Relaxed structures: amorphous Zr69Sc31 oxide

A learned potential made each cell by melting and quenching, and DFT then relaxed it at 0 K.

A cell of the glass, with its volume free (O63Sc10Zr24), relaxed in r2SCAN+rVV10:
97
Lattice="10.6565 0 0 0 10.6565 0 0 0 10.6565" pbc="T T T"
Zr 9.958 6.305 0.17
O 4.013 0.929 0.339
O 1.052 0.303 0.749
O 8.097 7.221 0.727
Sc 2.012 7.581 0.664
O 0.081 8.293 0.66
Zr 7.609 3.883 0.793
Zr 4.619 5.288 0.844
O 8.02 0.191 1.077
Zr 9.974 10.099 1.209
O 3.812 6.976 1.415
Sc 2.857 10.558 1.623
O 9.059 5.078 1.789
O 6.415 5.157 1.96
O 0.811 6.249 2.037
Zr 6.741 9.543 1.986
O 1.444 3.249 2.338
O 4.137 4.124 2.422
O 7.42 2.766 2.531
O 2.292 8.616 2.623
O 8.587 8.722 2.633
O 4.78 9.959 2.63
O 6.136 7.701 2.699
Zr 7.877 6.592 2.838
Sc 0.11 4.462 2.864
O 9.939 0.658 2.963
Zr 4.191 8.028 3.233
O 2.403 0.84 3.332
O 4.797 1.942 3.419
Zr 2.892 2.82 3.608
Zr 5.84 3.786 3.647
O 7.178 10.61 3.75
Zr 8.45 1.696 3.93
Zr 1.088 7.247 3.875
O 0.273 9.08 4.14
O 3.172 6.636 4.17
O 9.545 6.746 4.167
O 9.669 3.335 4.407
O 7.11 5.31 4.408
Sc 0.843 0.394 4.481
Zr 5.197 0.33 4.629
O 1.187 5.072 4.558
Zr 8.952 9.149 4.634
O 4.127 4.033 4.971
O 6.776 2.371 5.075
O 7.41 7.949 5.181
O 4.552 8.963 5.216
O 1.554 2.375 5.364
O 9.412 0.386 5.459
O 2.181 10.346 5.813
Zr 3.14 5.512 5.879
Sc 8.105 6.159 5.926
Zr 0.212 3.904 5.958
O 1.745 7.351 6.095
O 4.344 1.382 6.151
O 6.478 10.644 6.262
O 9.711 8.533 6.614
Sc 6.257 8.719 6.733
O 9.803 5.506 6.809
Zr 2.965 8.941 6.93
Sc 2.396 1.386 7.038
Zr 6.221 1.971 7.042
O 4.53 6.026 7.115
O 7.331 3.934 7.336
O 1.77 4.865 7.267
Sc 9.476 10.484 7.477
O 7.031 6.768 7.598
O 0.583 0.556 7.735
Zr 0.19 7.215 7.653
O 10.639 3.121 7.807
O 8.182 1.467 7.921
O 4.883 3.314 7.96
O 4.724 8.681 8.018
Zr 5.873 5.112 8.337
O 1.429 8.624 8.339
O 3.08 10.602 8.312
O 7.593 9.368 8.353
Zr 8.862 3.434 8.659
O 2.377 2.395 8.899
O 5.726 1.023 9.006
O 9.371 7.239 9.1
Zr 1.458 4.219 9.194
Sc 1.283 10.371 9.419
Zr 7.329 7.614 9.539
Sc 4.497 9.926 9.61
Zr 7.605 0.357 9.733
O 7.937 5.031 9.705
O 1.182 6.308 9.737
O 9.649 10.381 9.741
Zr 4.23 2.478 9.774
O 5.632 6.407 9.913
O 10.331 4.258 10.145
O 8.221 2.356 10.286
O 3.239 4.369 10.281
O 5.749 3.713 10.486
O 2.896 9.219 10.619
O 6.294 9.333 10.578

A cell of the glass, with its volume free (O66Sc12Zr24), relaxed in r2SCAN+rVV10:
102
Lattice="10.9283 0 0 0 10.9283 0 0 0 10.9283" pbc="T T T"
O 8.395 2.388 0.002
O 4.98 6.324 0.054
O 3.121 8.276 0.327
Zr 10.294 6.289 0.406
O 6.315 3.946 0.473
O 10.229 8.515 0.532
Sc 1.209 3.814 0.734
Zr 9.637 0.914 0.783
O 7.126 8.082 0.871
O 8.104 10.463 0.956
O 5.682 1.397 1.07
Sc 7.134 5.883 1.077
Sc 5.058 7.988 1.272
O 1.033 6.857 1.518
Sc 3.538 1.408 1.579
O 4.054 3.493 1.557
Zr 1.206 9.038 1.587
O 10.582 4.486 1.715
O 10.896 10.703 1.825
O 8.927 6.585 1.896
O 1.905 2.543 2.23
Sc 6.554 10.864 2.244
Zr 8.851 8.584 2.273
Zr 5.981 3.129 2.41
O 5.069 9.615 2.463
O 2.434 10.781 2.464
O 7.586 4.394 2.559
O 5.759 6.549 2.572
O 9.843 1.963 2.653
Sc 0.849 1.104 3.208
O 2.487 8.279 3.198
O 10.691 8.46 3.171
Zr 9.392 4.059 3.332
O 7.081 1.617 3.455
O 4.466 1.703 3.527
O 2.415 5.201 3.636
Zr 1.179 6.711 3.609
O 7.941 10.025 3.588
Sc 3.615 9.795 3.796
Zr 3.167 3.439 3.938
O 5.22 4.181 4.008
O 10.453 5.574 4.175
O 7.915 7.538 4.15
Sc 8.91 0.891 4.339
Zr 6.285 6.031 4.431
O 10.746 0.116 4.697
O 1.836 2.043 4.743
O 9.367 2.762 5.032
O 8.077 5.052 4.991
O 5.35 10.346 5.044
Sc 5.835 1.379 5.177
O 5.462 7.731 5.365
Zr 9.425 6.776 5.529
O 0.602 7.478 5.529
Zr 7.207 9.098 5.494
O 2.577 9.975 5.642
Zr 0.391 9.486 5.799
O 9.346 8.896 5.918
O 7.828 0.304 6.057
O 3.405 3.559 6.099
O 6.55 2.899 6.384
O 5.712 5.464 6.453
Sc 2.452 1.787 6.584
Zr 8.425 3.697 6.565
O 4.463 1.235 6.704
O 7.639 7.221 6.777
Zr 4.22 10.143 6.89
O 9.556 5.425 7.101
Zr 4.95 3.842 7.303
O 6.074 9.332 7.327
Zr 5.507 7.247 7.51
O 0.167 10.246 7.683
Zr 8.712 0.262 7.988
O 9.308 2.281 7.992
O 1.329 2.312 8.064
O 2.846 10.908 8.266
O 3.911 8.419 8.422
O 7.718 4.259 8.5
O 4.244 5.598 8.536
Zr 8.285 6.285 8.59
O 8.692 9.301 8.754
O 1.32 7.634 9.089
O 7.161 0.49 9.183
O 5.007 3.013 9.207
O 6.661 7.343 9.181
Zr 1.145 0.956 9.413
O 9.837 7.109 9.427
Zr 10.683 8.965 9.399
Zr 9.452 3.559 9.702
Zr 2.935 6.822 9.722
O 10.094 0.204 9.797
Zr 3.432 9.946 10.006
O 0.069 4.731 10.106
Sc 7.123 9.291 10.085
Sc 6.491 2.058 10.253
O 1.348 9.918 10.483
Zr 4.498 4.44 10.641
O 8.523 5.305 10.57
O 2.938 0.988 10.653
O 2.549 5.03 10.67
O 5.278 9.764 10.672
O 0.203 2.243 10.783

A cell of the glass, with its volume free (O63Sc10Zr24), relaxed in r2SCAN+rVV10:
97
Lattice="10.7431 0 0 0 10.7431 0 0 0 10.7431" pbc="T T T"
O 3.782 9.101 0.062
O 4.8 6.584 0.24
O 4.773 3.664 0.476
O 2.252 5.692 0.457
O 10.268 5.692 0.488
O 6.348 9.432 0.472
Sc 2.918 2.646 0.836
O 0.876 3.311 0.833
Zr 10.235 7.765 1.005
Zr 2.146 9.863 0.999
Sc 6.575 7.59 1.281
O 9.511 1.211 1.377
Zr 8.316 5.04 1.484
O 6.246 1.337 1.551
Sc 5.167 10.37 1.832
O 3.248 0.818 1.86
Sc 4.484 5.076 1.869
O 6.424 5.647 1.867
O 8.516 7.267 1.86
O 0.249 9.591 1.869
Sc 1.117 5.077 2.165
O 2.77 3.882 2.463
O 0.75 7.108 2.555
O 7.759 3.64 2.813
O 5.519 8.474 2.804
O 9.956 4.858 2.934
O 2.812 9.249 2.903
Zr 9.861 0.58 3.184
O 3.362 6.125 3.283
Sc 6.422 2.205 3.416
O 5.155 3.784 3.519
O 5.101 0.365 3.816
Zr 2.899 0.691 3.882
O 0.046 2.286 3.874
Zr 0.758 8.594 3.918
O 8.309 1.516 4.025
O 9.447 9.422 3.975
Zr 4.136 7.792 4.116
Zr 9.22 3.5 4.219
O 0.995 10.735 4.309
Zr 3.584 4.391 4.57
O 2.65 2.493 4.658
O 2.345 8.115 5.201
O 4.872 6.252 5.341
O 10.453 7.48 5.383
O 6.127 1.922 5.668
Zr 8.706 8.599 5.675
O 3.335 10.698 5.656
Sc 0.919 2.158 5.786
Zr 5.472 0.058 5.866
O 8.062 4.022 5.889
O 10.726 3.996 5.936
O 4.953 8.703 5.908
O 2.323 5.151 6.121
O 7.436 10.238 6.247
O 4.536 3.91 6.354
O 7.538 7.194 6.415
Sc 0.756 6.273 6.723
O 9.923 1.629 6.778
Zr 6.388 3.447 6.941
Zr 2.876 9.154 6.937
Zr 5.543 6.989 7.081
O 2.327 2.374 7.277
Zr 9.433 3.663 7.456
O 9.39 9.107 7.477
O 1.308 7.997 7.639
O 4.513 0.034 7.795
Zr 8.547 0.462 7.835
Zr 3.182 4.242 7.817
O 6.839 5.382 8.016
O 9.85 5.683 8.026
O 7.837 2.467 8.091
O 1.789 10.452 8.095
O 4.04 8.205 8.331
O 1.812 5.671 8.602
O 4.393 5.785 8.585
Zr 8.322 7.053 8.599
O 6.596 8.235 8.566
Zr 2.947 1.193 8.794
O 5.346 3.217 8.768
Sc 0.218 9.23 8.825
O 6.925 0.385 9.195
O 10.362 3.169 9.213
O 9.911 0.234 9.279
Zr 5.419 9.655 9.426
O 2.576 3.228 9.59
Zr 5.922 5.05 9.934
Zr 3.086 7.081 9.941
O 9.538 8.091 9.859
Zr 0.753 4.641 9.997
O 4.481 0.948 10.235
O 7.521 6.341 10.341
Zr 6.283 2.013 10.365
O 1.347 8.339 10.49
O 1.716 0.8 10.555
Sc 10.571 1.651 10.6
O 7.438 3.73 10.713

A cell of the glass, with its volume free (O66Sc12Zr24), relaxed in r2SCAN+rVV10:
102
Lattice="10.7455 0 0 0 10.7455 0 0 0 10.7455" pbc="T T T"
O 9.332 3.668 0.339
O 3.128 6.917 0.323
O 4.118 2.941 0.457
Sc 4.228 9.278 0.522
O 0.748 2.467 0.722
Sc 6.389 6.934 0.737
O 5.32 5.255 0.843
Sc 6.483 0.993 0.946
O 10.697 5.885 0.914
O 2.187 4.595 1.035
O 7.658 8.696 0.973
Zr 9.643 1.576 1.07
Zr 9.415 7.598 1.084
Sc 1.222 10.027 1.123
O 6.929 2.963 1.18
O 8.13 5.938 1.299
O 2.795 0.562 1.578
O 0.496 8.243 1.707
Zr 2.534 2.608 1.752
Zr 1.867 6.662 1.936
O 2.9 8.7 2.086
O 10.275 10.714 2.072
O 5.29 10.271 2.212
Zr 9.483 4.637 2.299
Zr 5.64 3.936 2.376
O 7.634 0.573 2.494
O 5.666 7.649 2.521
O 9.367 2.678 2.834
Zr 7.118 9.238 2.952
O 4.226 2.777 3.11
O 9.026 8.066 3.175
Zr 3.5 10.178 3.294
O 0.328 5.543 3.368
O 3.006 6.131 3.473
O 1.643 2.993 3.555
O 1.518 10.57 3.743
O 8.501 5.332 3.912
Sc 10.307 9.755 3.862
O 6.712 3.009 3.978
O 5.672 5.277 3.988
Zr 8.202 1.548 4.325
Zr 4.914 7.05 4.467
O 8.337 10.149 4.521
O 0.642 8.186 4.61
Sc 1.886 4.767 4.748
Zr 9.784 6.696 4.778
O 6.325 8.599 4.772
O 3.785 0.741 4.871
O 10.169 0.926 4.85
Zr 1.267 1.492 4.877
O 3.542 8.793 4.959
Sc 5.016 2.364 5.082
Sc 7.192 4.702 5.378
O 6.546 0.907 5.602
O 8.479 2.974 5.928
O 3.261 3.501 5.9
O 3.281 6.234 5.917
O 0.648 5.983 5.964
Zr 1.915 7.72 6.028
O 0.714 3.219 6.073
O 9.143 8.155 6.08
Zr 7.515 9.558 6.327
O 5.908 6.327 6.406
O 5.887 3.598 6.523
O 8.816 5.661 6.502
Zr 4.125 10.316 6.56
O 1.893 0.738 6.751
Sc 4.405 4.897 7.025
Zr 9.815 3.959 7.238
O 5.612 9.157 7.199
O 4.606 1.292 7.471
Sc 7.057 2.112 7.488
Zr 2.162 2.675 7.585
O 2.842 9.072 7.56
O 7.775 0.234 7.829
O 10.261 10.11 7.826
O 0.884 7.753 7.926
Zr 9.629 7.199 7.994
O 7.87 8.406 8.204
Zr 6.049 7.339 8.334
O 8.466 3.2 8.484
O 0.516 3.156 8.617
O 3.625 3.704 8.612
O 4.206 6.322 8.566
Zr 1.312 10.383 8.604
O 9.96 5.41 8.843
O 2.408 1.29 9.172
Zr 2.563 7.389 9.183
O 6.2 2.676 9.323
O 1.837 5.545 9.346
Zr 8.915 10.091 9.306
O 6.989 5.963 9.441
Zr 4.423 1.794 9.488
O 9.707 8.161 9.887
Sc 7.534 4.037 10.101
O 5.362 8.136 10.108
O 2.323 9.291 10.15
O 0.018 0.029 10.261
Zr 0.464 4.355 10.309
O 5.086 0.168 10.408
Sc 3.702 4.918 10.394
O 8.193 0.781 10.596

A cell of the glass, with its volume free (O63Sc10Zr24), relaxed in r2SCAN+rVV10:
97
Lattice="10.7311 0 0 0 10.7311 0 0 0 10.7311" pbc="T T T"
O 3.02 4.611 0.076
O 1.099 10.181 0.182
Zr 7.1 4.695 0.387
O 4.192 2.081 0.53
O 9.017 0.245 0.562
O 10.432 2.341 0.574
Zr 1.374 3.475 0.696
O 7.335 2.467 0.758
O 6.056 6.396 0.763
Sc 8.262 9.197 0.975
O 6.322 8.867 1.096
Sc 4.247 5.787 1.282
O 9.611 7.809 1.337
Sc 10.419 6.004 1.381
Zr 2.019 8.726 1.38
Sc 10.693 0.564 1.578
O 3.472 10.114 1.848
O 8.57 5.235 1.938
O 5.731 0.619 2.095
O 5.813 4.22 2.077
O 3.676 7.614 2.089
O 1.838 2.157 2.17
Zr 3.672 1.288 2.339
O 0.559 4.422 2.393
O 1.131 7.17 2.555
Zr 6.652 2.338 2.692
Sc 5.098 9.116 2.683
O 0.868 9.79 2.746
O 8.737 9.673 2.909
O 3.545 5.267 3.122
Sc 10.203 8.323 3.287
O 10.601 1.265 3.613
O 4.788 2.463 3.747
Zr 0.665 3.108 3.927
Sc 8.242 5.516 3.898
O 6.38 6.384 4.023
O 7.693 1.357 4.134
Zr 2.743 7.014 4.087
Zr 5.19 4.745 4.2
O 2.871 0.671 4.266
O 7.147 3.8 4.333
O 6.426 9.21 4.264
O 9.601 6.858 4.549
O 4.116 8.438 4.46
Zr 1.029 10.56 4.718
Zr 8.093 10.159 4.783
O 9.768 3.799 4.912
O 2.358 3.39 4.957
O 1.506 8.507 5.034
O 10.003 9.423 5.199
O 1.45 5.968 5.468
O 4.093 6.119 5.535
Zr 3.871 1.902 5.605
Zr 8.321 2.652 5.711
Zr 5.682 7.862 5.673
O 0.838 1.312 6.066
O 4.86 3.756 6.076
Zr 0.137 7.404 6.232
O 4.798 0.344 6.351
O 8.47 0.74 6.464
Zr 2.755 4.707 6.493
O 6.728 6.291 6.601
O 7.56 8.92 6.586
O 7.444 3.52 7.224
O 2.899 2.564 7.387
O 9.601 6.082 7.354
O 5.015 8.401 7.594
Zr 6.028 4.791 7.791
Sc 8.056 7.263 7.844
O 1.585 7.564 7.919
O 9.911 8.595 7.889
Zr 1.022 1.594 8.03
O 1.367 4.803 7.993
Zr 4.208 10.21 8.05
Zr 8.455 10.211 8.067
O 3.912 5.002 8.231
O 2.142 10.403 8.15
O 10.05 2.692 8.251
Sc 10.137 4.649 8.612
O 10.265 0.234 8.813
O 4.771 1.346 8.853
O 6.91 6.169 9.144
Zr 0.779 9.18 9.094
O 7.432 0.803 9.223
Zr 3.837 3.035 9.376
Zr 2.239 6.173 9.368
O 7.7 8.711 9.425
O 1.881 2.39 9.749
O 5.752 3.868 9.687
O 4.94 9.806 9.897
O 8.689 4.135 9.961
Zr 8.881 2.025 10.058
Zr 5.78 7.876 10.057
O 3.903 7.054 10.158
O 0.467 5.183 10.404
O 1.304 7.678 10.473
Sc 5.763 0.83 10.569

A cell of the glass, with its volume free (O63Sc10Zr24), relaxed in r2SCAN+rVV10:
97
Lattice="10.6671 0 0 0 10.6671 0 0 0 10.6671" pbc="T T T"
O 1.914 4.469 0.193
Zr 5.255 9.078 0.187
Zr 8.793 3.664 0.406
Zr 2.383 6.607 0.382
O 6.994 10.378 0.37
O 1.804 1.258 0.648
O 4.716 2.67 0.669
Zr 5.477 4.573 0.73
Zr 8.276 6.88 0.804
O 6.437 7.565 0.842
O 3.748 8.19 1.149
Zr 6.458 1.42 1.215
O 7.386 4.991 1.188
O 4.626 0.281 1.34
O 3.926 5.574 1.331
Zr 0.321 9.404 1.322
Zr 1.031 3.06 1.383
O 10.197 7.529 1.441
O 8.59 1.954 1.529
O 10.188 4.411 1.869
O 1.847 6.676 2.435
O 1.908 9.991 2.495
Sc 3.16 1.013 2.625
O 2.614 3.124 2.585
O 8.395 6.604 2.892
O 5.4 4.378 3.007
Sc 3.073 8.413 2.991
O 9.615 9.883 2.968
O 0.219 2.011 3.089
Zr 10.465 6.117 3.123
O 6.817 1.578 3.202
Zr 3.327 5.032 3.342
Zr 9.001 1.162 3.386
Sc 6.698 6.299 3.934
O 4.648 9.32 3.869
O 4.431 1.521 3.989
O 4.248 6.742 4.094
O 1.497 5.062 4.369
Sc 5.826 0.139 4.535
O 10.623 7.503 4.617
Sc 0.398 3.207 4.682
Zr 5.622 3.212 4.737
O 9.833 4.926 4.728
O 7.907 10.619 4.765
Zr 9.251 8.993 4.912
O 3.696 3.808 5.042
O 7.028 4.731 5.047
O 9.19 2.346 5.144
O 7.536 7.771 5.114
O 2.312 9.022 5.064
O 10.371 10.559 5.614
Zr 4.126 8.203 5.677
O 1.482 2.082 5.949
O 6.318 1.649 6.004
Sc 0.938 6.265 6.02
O 5.75 9.491 6.215
Zr 1.652 10.568 6.203
Sc 8.661 4.612 6.266
O 3.599 0.722 6.473
Zr 8.379 1.034 6.615
O 2.758 6.784 6.74
O 5.405 6.846 6.712
Zr 3.235 2.717 6.862
O 5.183 3.903 6.932
O 8.426 9.469 7.077
Zr 7.055 8 7.19
O 0.32 7.806 7.329
O 10.557 5.005 7.374
O 8.203 6.308 7.381
O 8.133 3.11 7.491
O 3.559 9.065 7.46
O 2.682 4.435 7.817
Zr 5.024 10.587 7.807
Zr 4.268 5.685 7.892
O 1.308 10.213 8.146
O 6.91 0.814 8.331
O 9.472 0.864 8.31
Zr 6.374 2.959 8.344
O 4.564 1.953 8.478
Zr 2.017 8.23 8.475
Zr 9.798 6.711 8.602
O 2.034 2.197 8.795
O 6.148 8.948 8.853
Sc 1.074 4.217 9.01
Sc 0.397 0.964 9.379
O 5.508 4.781 9.355
O 1.077 6.337 9.362
O 3.635 6.99 9.385
Sc 8.28 10.125 9.357
O 4.01 10.337 9.61
O 8.698 8.073 9.659
O 9.161 5.467 10.103
Zr 3.48 1.494 10.185
O 10.496 2.91 10.173
O 7.032 2.829 10.36
O 1.528 8.568 10.485
O 9.981 10.453 10.652
